Relaxed surfaces of Nb4Mo3W2 (P-3m1)

Miller indices refer to the conventional cell with roughly a = 4.5 Å, c = 8.4 Å. A slab's termination, or an adsorbate's site, needn't be the most stable one. Unless it was free, the lattice is the bulk crystal's, which may come from another functional.

A (11-20) slab (15 Mo, 20 Nb and 10 W atoms), relaxed in r2SCAN:
45
Lattice="7.8473 0 0 0 8.4077 0 0 0 23.8412" pbc="T T F"
Mo 0 0 7.446
Nb 2.599 0.915 7.449
Nb 7.84 2.754 7.403
Nb 0.007 5.654 7.403
Nb 5.248 7.493 7.449
Mo 5.216 1.964 7.456
W 2.622 3.809 7.504
W 5.226 4.598 7.504
Mo 2.631 6.444 7.456
Mo 3.924 0 9.629
Mo 1.298 1.895 9.64
W 6.543 3.79 9.648
W 1.304 4.617 9.648
Mo 6.549 6.513 9.64
Nb 6.544 0.934 9.652
Nb 3.918 2.772 9.665
Nb 3.929 5.635 9.665
Nb 1.303 7.474 9.652
Mo 0 0 11.921
Nb 2.612 0.915 11.921
Mo 5.227 1.911 11.921
Nb 0.004 2.768 11.921
W 2.608 3.792 11.921
W 5.24 4.616 11.921
Nb 7.844 5.639 11.921
Mo 2.621 6.496 11.921
Nb 5.236 7.492 11.921
Mo 3.924 0 14.212
Nb 6.544 0.934 14.19
Mo 1.298 1.895 14.201
Nb 3.918 2.772 14.176
W 6.543 3.79 14.194
W 1.304 4.617 14.194
Nb 3.929 5.635 14.176
Mo 6.549 6.513 14.201
Nb 1.303 7.474 14.19
W 2.622 3.809 16.338
W 5.226 4.598 16.338
Mo 0 0 16.395
Nb 2.599 0.915 16.392
Mo 5.216 1.964 16.385
Nb 7.84 2.754 16.438
Nb 0.007 5.654 16.438
Mo 2.631 6.444 16.385
Nb 5.248 7.493 16.392

A (01-13) slab (15 Mo, 20 Nb and 10 W atoms), relaxed in r2SCAN:
45
Lattice="4.5306 0 0 -2.2653 14.4652 0 0 0 23.995" pbc="T T F"
Nb 2.266 6.459 7.419
Mo 2.266 0.074 7.469
Nb 0 1.629 7.456
W 2.264 3.301 7.512
Mo 0 8.001 7.539
Nb 2.266 9.663 7.484
Mo 0 11.274 7.499
Nb 2.266 12.883 7.494
W 0 4.77 7.589
Nb 2.265 1.6 9.708
Mo 0 3.236 9.691
W 0 6.463 9.677
W 2.266 8 9.75
Nb 0 9.658 9.691
Mo 2.266 11.224 9.735
Nb 0 12.854 9.699
Mo -2.265 14.463 9.691
Nb 2.266 4.809 9.756
Nb 0 1.585 11.973
Mo 2.265 3.193 11.997
Nb 0 4.8 12.022
Mo 2.265 6.438 11.975
Nb 0 7.999 12.026
W 2.265 9.659 11.955
W 0 11.192 12.04
Nb 2.265 12.852 11.969
Mo 0 14.413 12.02
Nb 2.265 1.577 14.239
W 0 12.851 14.245
Mo 0 3.15 14.304
Nb 2.265 4.785 14.287
Mo 0 6.388 14.304
Nb 2.265 7.997 14.296
Mo 0 9.627 14.26
Nb 2.265 11.193 14.304
W 2.265 14.388 14.318
W 0 1.616 16.406
W 2.267 3.084 16.483
Nb 0 4.757 16.539
Mo 2.264 6.312 16.526
Nb -0.001 7.967 16.501
Mo 2.265 9.577 16.496
Nb 0 11.188 16.511
Mo 2.265 12.85 16.456
Nb -0.001 14.392 16.576

A (12-33) slab (24 Mo, 32 Nb and 16 W atoms), relaxed in r2SCAN:
72
Lattice="9.5507 0 0 1.0746 11.9386 0 0 0 24.0089" pbc="T T F"
Nb 6.054 3.677 7.515
Mo 6.739 1.093 7.606
Mo 1.711 2.349 7.589
Nb 0.825 5.001 7.572
W 5.117 6.366 7.65
Mo 9.557 7.698 7.576
W 4.448 9.007 7.62
Nb 8.744 10.298 7.571
Nb 3.577 11.616 7.553
W 4.423 1.303 8.729
Nb 8.727 2.631 8.694
Nb 3.513 3.965 8.722
Mo 7.874 5.278 8.724
Mo 2.761 6.614 8.7
Nb 7.106 7.929 8.678
Nb 1.896 9.269 8.714
Mo 10.614 11.903 8.704
W 6.22 10.608 8.768
Nb 7.107 0.235 10.011
Nb 1.884 1.545 10.017
Mo 1.066 4.212 10.003
W 5.476 5.528 10.011
Nb 9.8 6.862 10.002
Mo 8.94 9.515 10.029
Mo 3.816 10.85 10.021
W 6.201 2.894 10.06
Nb 4.586 8.197 10.061
Mo 8.946 1.776 11.348
Mo 3.829 3.101 11.334
Nb 8.176 4.416 11.315
Mo 2.147 8.397 11.343
W 6.56 9.728 11.325
Nb 1.332 11.048 11.332
Nb 4.59 0.452 11.375
Nb 2.961 5.75 11.362
W 7.286 7.081 11.362
W 6.563 1.988 12.647
Nb 1.337 3.319 12.646
Nb 9.26 8.617 12.634
Mo 2.151 0.672 12.666
Nb 5.673 4.654 12.693
Mo 10.02 5.969 12.674
Mo 4.903 7.293 12.661
Nb 4.041 9.96 12.677
W 8.364 11.28 12.684
Nb 9.264 0.873 13.948
W 7.648 6.175 13.949
Nb 4.049 2.207 14.006
W 8.373 3.542 13.998
Mo 3.232 4.857 14.006
Nb 2.415 7.525 13.992
Nb 6.742 8.835 13.998
Mo 1.557 10.158 13.988
Mo 5.984 11.493 13.98
W 8.704 10.4 15.241
Nb 6.743 1.141 15.33
Mo 1.538 2.456 15.309
Mo 5.975 3.792 15.285
Nb 0.785 5.105 15.287
Nb 5.122 6.439 15.315
W 9.426 7.767 15.28
Mo 4.31 9.105 15.305
Nb 3.477 11.739 15.294
W 9.401 0.062 16.389
Mo 4.292 1.371 16.433
W 8.732 2.703 16.359
Nb 3.474 4.069 16.437
Mo 2.587 6.721 16.42
Mo 7.11 7.976 16.403
Nb 6.18 10.71 16.438
Nb 7.795 5.393 16.494
Nb 1.796 9.392 16.456

A (10-10) slab (9 Mo, 12 Nb and 6 W atoms), relaxed in r2SCAN with the first 9 atoms held:
27
Lattice="4.5306 0 0 0 8.4077 0 0 0 25.243" pbc="T T F"
Nb 0 0.923 11.314
W 0 3.794 11.314
Mo 0 6.495 11.314
Mo 2.265 1.912 12.622
W 2.265 4.614 12.622
Nb 2.265 7.485 12.622
Mo 0 0 13.929
Nb 0 2.772 13.929
Nb 0 5.636 13.929
Nb 2.265 0.886 7.517
W 2.265 3.729 7.584
Mo 2.265 6.342 7.567
Mo 0 1.893 8.671
W 0 4.601 8.688
Nb 0 7.45 8.676
Mo 2.265 0.007 9.956
Nb 2.265 2.779 9.998
Nb 2.265 5.637 10.011
W 2.265 3.782 15.245
Nb 2.265 0.919 15.251
Mo 2.265 6.488 15.265
W 0 4.61 16.534
Mo 0 1.933 16.567
Nb 0 7.496 16.563
Mo 2.265 0.063 17.661
Nb 2.265 2.867 17.733
Nb 2.265 5.699 17.728

A (21-32) slab (24 Mo, 32 Nb and 16 W atoms), relaxed in r2SCAN with the first 28 atoms held:
72
Lattice="9.5507 0 0 4.2984 11.1897 0 0 0 25.7982" pbc="T T F"
Nb 9.289 2.852 10.79
Nb 2.44 4.566 10.939
W 5.136 6.282 11.086
Mo 7.867 7.984 11.246
Mo 10.625 9.676 11.416
Mo 9.085 0.179 11.586
W 2.265 1.881 11.745
Nb 4.961 3.597 11.892
Nb 7.663 5.311 12.041
Nb 10.363 7.025 12.189
Nb 3.515 8.739 12.338
W 6.211 10.455 12.484
Mo 4.643 0.968 12.644
Mo 7.401 2.66 12.814
Mo 10.16 4.352 12.984
W 3.34 6.055 13.144
Nb 6.036 7.771 13.29
Nb 8.738 9.484 13.439
Nb 7.14 0.009 13.587
Nb 9.842 1.723 13.736
W 2.987 3.439 13.883
Mo 5.718 5.141 14.043
Mo 8.476 6.833 14.213
Mo 11.234 8.525 14.383
W 4.414 10.228 14.542
Nb 2.812 0.754 14.689
Nb 5.514 2.468 14.838
Nb 8.214 4.182 14.986
Mo 5.019 10.005 7.619
W 3.415 0.45 7.785
Nb 5.972 2.301 7.826
Nb 8.798 3.807 7.993
Nb 11.52 5.632 8.142
Nb 4.621 7.438 8.226
W 7.263 9.174 8.386
Mo 9.98 10.914 8.457
Mo 8.407 1.37 8.605
Mo 1.701 3.103 8.763
W 4.419 4.789 8.991
Nb 7.132 6.467 9.037
Nb 9.779 8.207 9.228
Nb 12.512 9.874 9.359
Nb 1.353 0.401 9.528
W 4.072 2.109 9.681
Mo 6.801 3.808 9.818
Mo 9.552 5.491 9.963
Mo 12.279 7.194 10.148
W 5.476 8.881 10.368
Nb 8.19 10.608 10.54
Nb 6.593 1.149 10.646
Nb 10.913 5.898 15.104
W 4.063 7.622 15.262
Mo 6.804 9.328 15.431
Mo 9.556 11.026 15.658
Mo 8.011 1.518 15.808
W 10.725 3.213 15.949
Nb 3.884 4.915 16.115
Nb 6.589 6.651 16.255
Nb 9.29 8.359 16.415
W 0.837 0.563 16.632
Nb 11.999 10.05 16.574
Mo 3.54 2.222 16.862
Mo 6.379 3.921 17.038
Mo 9.139 5.63 17.199
W 11.83 7.323 17.275
Nb 4.968 9.081 17.487
Nb 7.606 10.777 17.536
Nb 5.984 1.484 17.634
Nb 8.812 3.081 17.808
W 11.409 4.855 17.87
Mo 4.509 6.566 18.031
Mo 7.304 8.209 18.166

A (22-41) slab (30 Mo, 40 Nb and 20 W atoms), relaxed in r2SCAN with the first 34 atoms held:
90
Lattice="7.8473 0 0 3.9236 16.9673 0 0 0 25.8819" pbc="T T F"
Nb 6.539 8.945 10.881
Mo 9.155 9.925 11.013
Nb 3.924 10.777 11.128
W 6.539 11.79 11.264
W 9.155 12.603 11.374
Nb 3.924 13.615 11.51
Mo 6.539 14.467 11.625
Nb 9.155 15.447 11.757
Mo 3.924 16.362 11.88
Nb 2.616 0.31 12.003
Mo 5.232 1.29 12.135
Nb 7.847 2.142 12.25
W 2.616 3.155 12.387
W 5.232 3.968 12.496
Nb 7.847 4.98 12.632
Mo 2.616 5.832 12.747
Nb 5.232 6.813 12.879
Mo 7.847 7.728 13.003
Nb 2.616 8.642 13.126
Mo 5.232 9.623 13.258
Nb 7.847 10.475 13.373
W 10.463 11.487 13.509
W 5.232 12.3 13.619
Nb 7.847 13.313 13.755
Mo 10.463 14.165 13.87
Nb 5.232 15.145 14.002
Mo 7.847 16.06 14.125
Nb 6.539 0.008 14.248
Mo 1.308 0.988 14.38
Nb 3.924 1.84 14.495
W 6.539 2.852 14.632
W 1.308 3.665 14.741
Nb 3.924 4.678 14.877
Mo 6.539 5.53 14.992
Mo 0.087 0.209 7.574
Nb 2.507 0.969 7.659
Mo 5.238 2.063 7.785
Nb 7.832 2.773 7.785
W 2.61 3.77 8.025
W 5.201 4.561 8.121
Nb 7.854 5.639 8.167
Mo 2.617 6.397 8.317
Nb 5.234 7.422 8.449
Mo 7.843 8.328 8.573
Nb 2.593 9.229 8.695
Mo 5.225 10.255 8.846
Nb 7.848 11.063 8.904
W 10.473 12.08 9.121
W 5.218 12.848 9.218
Nb 7.859 13.909 9.248
Mo 10.464 14.672 9.384
Nb 5.243 15.72 9.494
Mo 7.833 16.621 9.612
Nb 6.566 0.599 9.732
Mo 1.322 1.589 9.914
Nb 3.937 2.44 10.02
W 6.548 3.462 10.15
W 1.307 4.287 10.259
Nb 3.923 5.285 10.404
Mo 6.546 6.159 10.492
Nb 9.148 7.111 10.635
Mo 3.919 8.034 10.735
Nb 9.15 6.496 15.121
Mo 3.927 7.416 15.274
Nb 6.548 8.337 15.367
Mo 9.145 9.289 15.511
Nb 3.918 10.159 15.593
W 6.54 11.169 15.743
W 9.131 11.996 15.852
Nb 3.893 12.999 15.962
Mo 6.528 13.894 16.13
Nb 9.147 14.889 16.3
Mo 3.92 15.769 16.388
Nb 6.542 16.742 16.498
Mo 5.24 0.779 16.592
Nb 7.858 1.542 16.752
W 2.624 2.591 16.779
W 5.227 3.376 16.88
Nb 7.846 4.387 17.105
Mo 2.626 5.198 17.166
Nb 5.255 6.213 17.315
Mo 7.854 7.122 17.431
Nb 2.619 8.004 17.556
Mo 5.241 9.048 17.684
Nb 7.863 9.815 17.847
W 2.65 10.869 17.868
W 5.248 11.68 17.967
Nb 7.881 12.646 18.137
Mo 10.496 13.405 18.192
Nb 5.22 14.397 18.274

A (22-41) slab (30 Mo, 40 Nb and 20 W atoms), relaxed in r2SCAN with the first 34 atoms held:
90
Lattice="7.8473 0 0 3.9236 16.9673 0 0 0 25.8731" pbc="T T F"
Mo 7.847 16.06 10.881
Nb 6.539 0.008 11.004
Mo 1.308 0.988 11.136
Nb 3.924 1.84 11.251
W 6.539 2.852 11.387
W 1.308 3.665 11.497
Nb 3.924 4.678 11.633
Mo 6.539 5.53 11.748
Nb 9.155 6.51 11.88
Mo 3.924 7.425 12.003
Nb 6.539 8.34 12.127
Mo 9.155 9.32 12.259
Nb 3.924 10.172 12.373
W 6.539 11.185 12.51
W 9.155 11.998 12.619
Nb 3.924 13.01 12.756
Mo 6.539 13.862 12.871
Nb 9.155 14.843 13.003
Mo 3.924 15.757 13.126
Nb 6.539 16.672 13.249
Mo 5.232 0.685 13.381
Nb 7.847 1.538 13.496
W 2.616 2.55 13.632
W 5.232 3.363 13.742
Nb 7.847 4.375 13.878
Mo 2.616 5.227 13.993
Nb 5.232 6.208 14.125
Mo 7.847 7.123 14.248
Nb 2.616 8.038 14.372
Mo 5.232 9.018 14.504
Nb 7.847 9.87 14.618
W 2.616 10.882 14.755
W 5.232 11.695 14.864
Nb 7.847 12.708 15.001
Nb 9.217 7.3 7.585
Mo 3.868 8.176 7.665
Nb 6.464 9.028 7.779
Mo 9.122 9.986 7.867
Nb 3.879 10.805 7.907
W 6.52 11.811 8.136
W 9.12 12.596 8.243
Nb 3.914 13.658 8.283
Mo 6.537 14.416 8.45
Nb 9.16 15.443 8.572
Mo 3.925 16.353 8.705
Nb 2.61 0.298 8.825
Mo 5.216 1.303 8.969
Nb 7.839 2.112 9.02
W 2.598 3.141 9.234
W 5.205 3.902 9.341
Nb 7.842 4.946 9.353
Mo 2.638 5.812 9.477
Nb 5.234 6.752 9.589
Mo 7.871 7.716 9.725
Nb 2.658 8.66 9.913
Mo 5.241 9.613 10.021
Nb 7.843 10.483 10.154
W 10.464 11.499 10.269
W 5.222 12.317 10.374
Nb 7.843 13.317 10.528
Mo 10.466 14.184 10.614
Nb 5.223 15.14 10.761
Mo 10.475 13.573 15.131
Nb 5.23 14.526 15.246
Mo 7.849 15.441 15.393
Nb 10.474 16.373 15.491
Mo 1.296 0.352 15.623
Nb 3.914 1.232 15.713
W 6.533 2.24 15.869
W 1.286 3.056 15.961
Nb 3.913 4.097 16.135
Mo 6.56 4.965 16.261
Nb 9.147 5.932 16.387
Mo 3.931 6.896 16.491
Nb 6.518 7.768 16.596
Mo 9.153 8.798 16.706
Nb 3.913 9.563 16.853
W 6.544 10.609 16.895
W 9.148 11.397 16.997
Nb 3.933 12.425 17.231
Mo 6.554 13.214 17.289
Nb 9.184 14.243 17.437
Mo 3.937 15.14 17.56
Nb 6.534 16.024 17.675
Mo 5.242 0.125 17.798
Nb 7.857 0.901 17.96
W 2.633 1.932 17.986
W 5.225 2.659 18.053
Nb 7.915 3.718 18.25
Mo 2.559 4.419 18.293

A (01-11) slab (9 Mo, 12 Nb and 6 W atoms), relaxed in r2SCAN:
27
Lattice="4.5306 0 0 -2.2653 9.2781 0 0 0 25.0143" pbc="T T F"
Mo 2.264 6.395 7.672
Nb -0.001 2.547 7.976
Nb -0.001 7.864 8.263
W 2.265 3.995 8.673
Mo 2.265 9.254 8.962
W 0 5.273 9.346
Nb 2.265 1.385 9.689
Nb 2.265 6.765 10.142
Mo 0 2.803 10.502
Mo 0 8.101 10.919
Nb 2.265 4.158 11.338
Nb 0 0.273 11.702
W 0 5.645 12.073
Mo 2.265 1.659 12.507
W 2.266 6.952 12.941
Nb 0 3.045 13.313
Nb 0 8.438 13.677
Mo 2.265 4.496 14.095
Mo 0 0.515 14.513
Nb 0 5.832 14.873
Nb 2.266 1.934 15.325
W 2.265 7.324 15.668
Mo 0 3.342 16.052
W 0 8.602 16.341
Nb 2.266 4.733 16.752
Nb 0.001 0.771 17.038
Mo 0.001 6.201 17.342

A (11-24) slab (21 Mo, 28 Nb and 14 W atoms), relaxed in r2SCAN:
63
Lattice="7.8473 0 0 0 12.361 0 0 0 25.3783" pbc="T T F"
Nb 1.387 3.359 7.611
Nb 0.036 0.441 7.73
W 6.634 9.95 8.015
Mo 5.336 6.992 8.131
Mo 2.537 1.105 8.243
Mo 3.887 4.023 8.198
Nb 7.828 7.583 8.548
W 1.243 10.523 8.489
Nb 6.486 4.691 8.747
Nb 5.123 1.767 8.879
Nb 3.879 11.191 9.027
Mo 1.278 5.326 9.437
W 2.575 8.356 9.356
Mo 0.007 2.385 9.57
Mo 6.53 11.8 9.734
W 5.24 8.855 9.919
Nb 3.917 5.955 10.066
Nb 2.632 3.028 10.327
Nb 1.318 0.098 10.501
Nb 0.003 9.539 10.716
W 6.548 6.627 10.864
Mo 5.222 3.695 10.993
Mo 3.917 0.729 11.112
Mo 2.621 10.135 11.292
W 1.304 7.192 11.444
Nb 7.83 4.276 11.627
Nb 6.515 1.365 11.804
Nb 5.207 10.811 11.997
Nb 3.916 7.889 12.192
W 2.613 4.991 12.393
Mo 1.304 2.042 12.54
Mo 0 11.437 12.689
Mo 6.543 8.472 12.838
W 5.234 5.523 12.985
Nb 3.931 2.625 13.186
Nb 2.641 12.064 13.382
Nb 1.332 9.149 13.575
Nb 0.017 6.238 13.751
W 6.543 3.322 13.935
Mo 5.226 0.379 14.086
Mo 3.93 9.785 14.266
Mo 2.625 6.819 14.385
W 1.3 3.887 14.514
Nb 7.844 0.974 14.663
Nb 6.529 10.416 14.877
Nb 5.216 7.486 15.051
Nb 3.931 4.559 15.312
W 2.607 1.659 15.46
Mo 1.317 11.075 15.645
Mo 7.84 8.129 15.808
Mo 6.57 5.188 15.941
W 5.272 2.158 16.022
Nb 3.968 11.684 16.351
Nb 2.724 8.747 16.5
Nb 1.361 5.823 16.632
Nb 0.019 2.931 16.83
W 6.604 12.352 16.89
Mo 5.31 9.409 17.135
Mo 2.512 3.522 17.247
Mo 3.96 6.491 17.18
W 1.214 0.563 17.364
Nb 7.811 10.072 17.649
Nb 6.461 7.155 17.768

A (21-33) slab (24 Mo, 32 Nb and 16 W atoms), relaxed in r2SCAN:
72
Lattice="9.5507 0 0 -1.0746 11.9386 0 0 0 25.6621" pbc="T T F"
Mo -0.387 11.129 7.66
Nb 8.393 5.891 7.963
W 2.346 1.89 8.073
Nb 3.824 4.598 8.35
Nb 0.309 8.689 8.3
Mo 7.395 0.692 8.433
W 1.831 11.394 8.729
Mo 9.131 3.563 8.794
Nb 5.565 7.204 8.808
Mo 4.569 2.176 9.08
Nb 7.138 10.154 9.101
W 1.193 6.176 9.198
Mo 6.327 4.874 9.484
Nb 2.833 8.865 9.534
Nb 0.27 0.902 9.562
W 1.927 3.636 9.98
Mo 8.027 7.577 9.966
Nb 4.438 11.592 9.962
Nb 7.117 2.348 10.376
Mo 3.588 6.338 10.374
W 0.116 10.316 10.486
Mo 5.255 9.059 10.798
Nb 2.805 1.11 10.929
Nb 8.762 5.081 10.878
Nb 4.439 3.859 11.312
W 0.851 7.818 11.278
Mo 6.92 11.802 11.311
Nb 6.069 6.575 11.731
Mo 2.515 10.529 11.721
W 0.113 2.613 11.788
Mo 5.25 1.333 12.159
Nb 1.762 5.327 12.223
Nb 7.68 9.297 12.152
W 0.826 0.066 12.603
Mo 6.92 4.068 12.62
Nb 3.379 8.054 12.615
Mo 2.51 2.798 13.042
Nb 4.976 10.751 13.047
W 8.604 6.8 13.059
Nb 7.668 1.539 13.439
Mo 4.18 5.534 13.503
Nb 0.676 9.508 13.51
Nb 3.361 0.291 13.932
W -0.234 4.253 13.875
Mo 5.84 8.276 13.942
Nb 4.991 3.007 14.35
Mo 1.435 7.003 14.351
W 7.504 10.987 14.384
Nb 6.625 5.757 14.733
Nb 0.668 1.786 14.784
Mo 3.1 9.746 14.864
W 8.24 8.489 15.176
Mo 5.842 0.529 15.288
Nb 2.313 4.518 15.286
W 7.503 3.23 15.682
Nb 3.917 7.213 15.7
Mo 0.328 11.228 15.696
Nb -0.391 5.964 16.101
Nb 5.522 9.94 16.128
Mo 3.103 1.992 16.178
W 8.236 0.691 16.464
Mo 4.861 4.69 16.582
Nb 1.217 8.651 16.561
Mo 0.299 3.304 16.868
W 6.524 7.412 16.933
Nb 2.79 11.601 16.854
Mo 2.035 6.175 17.229
Nb 5.606 2.269 17.313
Nb 8.046 10.116 17.362
W 7.084 4.977 17.589
Nb 1.037 0.976 17.699
Mo 8.742 7.676 18.002

A (11-26) slab (27 Mo, 36 Nb and 18 W atoms), relaxed in r2SCAN:
81
Lattice="7.8473 0 0 0 15.9821 0 0 0 25.8279" pbc="T T F"
Mo 1.453 15.058 7.634
Nb 2.671 12.703 7.945
W 2.745 1.92 8.06
Nb 3.965 15.531 8.182
Nb 4 4.82 8.301
Mo 4.033 10.265 8.34
W 5.205 2.417 8.619
Nb 5.252 7.836 8.678
Mo 5.214 13.183 8.656
Mo 6.431 5.361 8.915
Nb 6.537 10.73 8.95
W 6.543 0.115 9.067
Nb 7.811 2.966 9.282
Mo 7.771 8.324 9.315
Nb 0.013 13.61 9.294
W 1.332 0.479 9.725
Nb 1.182 5.913 9.688
Mo 1.305 11.223 9.766
Mo 2.613 3.417 10.068
Nb 2.563 8.78 10.065
W 2.648 14.098 10.24
Mo 3.89 6.353 10.475
Nb 3.951 11.638 10.544
Nb 3.953 1.016 10.64
W 5.261 14.549 10.919
Nb 5.239 3.933 10.961
Mo 5.237 9.276 10.965
Mo 6.561 1.492 11.312
Nb 6.518 6.854 11.312
W 6.56 12.199 11.378
Mo 7.829 4.443 11.661
Nb 0 9.743 11.676
Nb 0.007 15.094 11.783
Nb 1.293 2.026 12.131
Mo 1.279 7.369 12.086
W 1.311 12.624 12.08
Nb 2.58 4.929 12.451
W 2.602 10.278 12.548
Mo 2.631 15.54 12.521
Nb 3.885 7.813 12.846
Mo 3.924 2.497 12.914
Nb 3.962 13.162 12.982
Mo 5.216 5.435 13.307
W 5.245 10.698 13.28
Nb 5.268 0.064 13.377
Nb 6.554 2.967 13.697
W 6.536 8.351 13.748
Mo 6.569 13.606 13.742
Nb 7.84 5.881 14.045
Mo 0.019 0.55 14.167
Nb 0 11.232 14.152
Mo 1.286 3.501 14.516
W 1.288 8.776 14.45
Nb 1.33 14.121 14.516
Nb 2.609 1.06 14.867
W 2.586 6.426 14.909
Mo 2.61 11.699 14.863
Nb 3.895 3.977 15.188
Nb 3.896 9.337 15.284
Mo 3.957 14.622 15.353
W 5.199 6.877 15.588
Mo 5.234 1.576 15.76
Nb 5.284 12.195 15.763
W 6.515 4.514 16.103
Mo 6.543 9.752 16.062
Nb 6.665 15.062 16.14
Nb 0.036 2.027 16.546
Nb 7.834 7.365 16.534
Mo 0.077 12.651 16.513
W 1.304 4.878 16.76
Nb 1.31 10.245 16.878
Mo 1.416 15.614 16.913
Nb 2.596 13.139 17.15
W 2.642 2.576 17.209
Mo 2.633 7.792 17.172
Nb 3.848 0.173 17.527
Mo 3.815 10.71 17.488
Nb 3.882 5.444 17.646
W 5.102 3.073 17.768
Nb 5.176 8.272 17.883
Mo 6.394 5.918 18.194

A (11-21) slab (30 Mo, 40 Nb and 20 W atoms), relaxed in r2SCAN:
90
Lattice="9.5507 0 0 3.103 14.3089 0 0 0 25.7165" pbc="T T F"
Mo 0.192 0.016 7.59
Nb 8.341 5.145 7.836
Nb 4.964 12.431 7.79
Mo 10.231 3.194 8.055
Mo 7.072 10.351 8.065
Nb 2.461 1.125 8.154
Nb 8.787 8.287 8.216
W 10.705 6.263 8.503
W 7.505 13.445 8.495
W 2.931 4.231 8.701
W 9.262 11.392 8.689
Nb 4.986 2.252 8.831
Nb 11.306 9.415 8.827
Mo 6.711 0.178 9.06
Mo 3.48 7.337 9.079
Nb 5.442 5.351 9.308
Nb 11.831 12.503 9.314
Mo 7.38 3.353 9.539
Mo 4.151 10.48 9.547
Nb 6.023 8.451 9.738
Nb 9.287 1.291 9.794
Mo 7.982 6.457 10.039
Mo 4.788 13.618 10.101
Nb 6.625 11.562 10.318
Nb 9.846 4.417 10.351
W 2.284 2.44 10.586
W 8.6 9.592 10.574
W 4.083 0.407 10.792
W 10.399 7.56 10.791
Nb 2.816 5.577 11.067
Nb 9.145 12.729 11.052
Mo 4.662 3.527 11.253
Mo 10.99 10.675 11.251
Nb 6.583 1.552 11.508
Nb 3.364 8.704 11.503
Mo 5.239 6.68 11.717
Mo 11.569 13.829 11.75
Nb 7.117 4.657 11.995
Nb 3.909 11.809 12.012
Mo 5.841 9.803 12.242
Mo 9.065 2.658 12.274
Nb 1.359 0.612 12.487
Nb 7.669 7.768 12.468
W 9.657 5.802 12.744
W 6.444 12.955 12.763
W 1.922 3.719 12.972
W 8.238 10.875 12.953
Nb 3.91 1.753 13.248
Nb 10.22 8.909 13.229
Mo 2.514 6.863 13.443
Mo 8.841 14.027 13.475
Nb 4.463 4.864 13.722
Nb 10.773 12.021 13.704
Mo 6.34 2.841 13.999
Mo 3.113 10.001 13.967
Nb 8.215 0.818 14.214
Nb 4.996 7.969 14.208
Mo 6.917 5.994 14.463
Mo 3.692 13.156 14.465
Nb 8.763 3.944 14.65
Nb 5.537 11.101 14.665
W 1.18 1.961 14.925
W 7.496 9.114 14.924
W 9.295 7.081 15.131
W 6.082 14.238 15.142
Nb 1.733 5.104 15.365
Nb 8.057 12.269 15.399
Mo 9.894 10.212 15.616
Mo 3.597 3.065 15.677
Nb 2.292 8.23 15.923
Nb 5.556 1.07 15.979
Mo 4.2 6.168 16.178
Mo 10.531 13.35 16.17
Nb 6.137 4.171 16.409
Nb 2.851 11.327 16.402
Mo 8.099 2.185 16.638
Mo 4.868 9.343 16.656
Nb 0.273 0.106 16.889
Nb 6.593 7.27 16.886
W 8.648 5.29 17.015
W 5.42 12.438 17.028
W 0.874 3.259 17.213
W 7.177 10.385 17.222
Nb 2.792 1.234 17.501
Nb 9.118 8.396 17.562
Mo 10.899 6.327 17.661
Mo 7.61 13.479 17.651
Nb 3.238 4.377 17.881
Nb 9.719 11.399 17.926
Mo 11.387 9.505 18.126
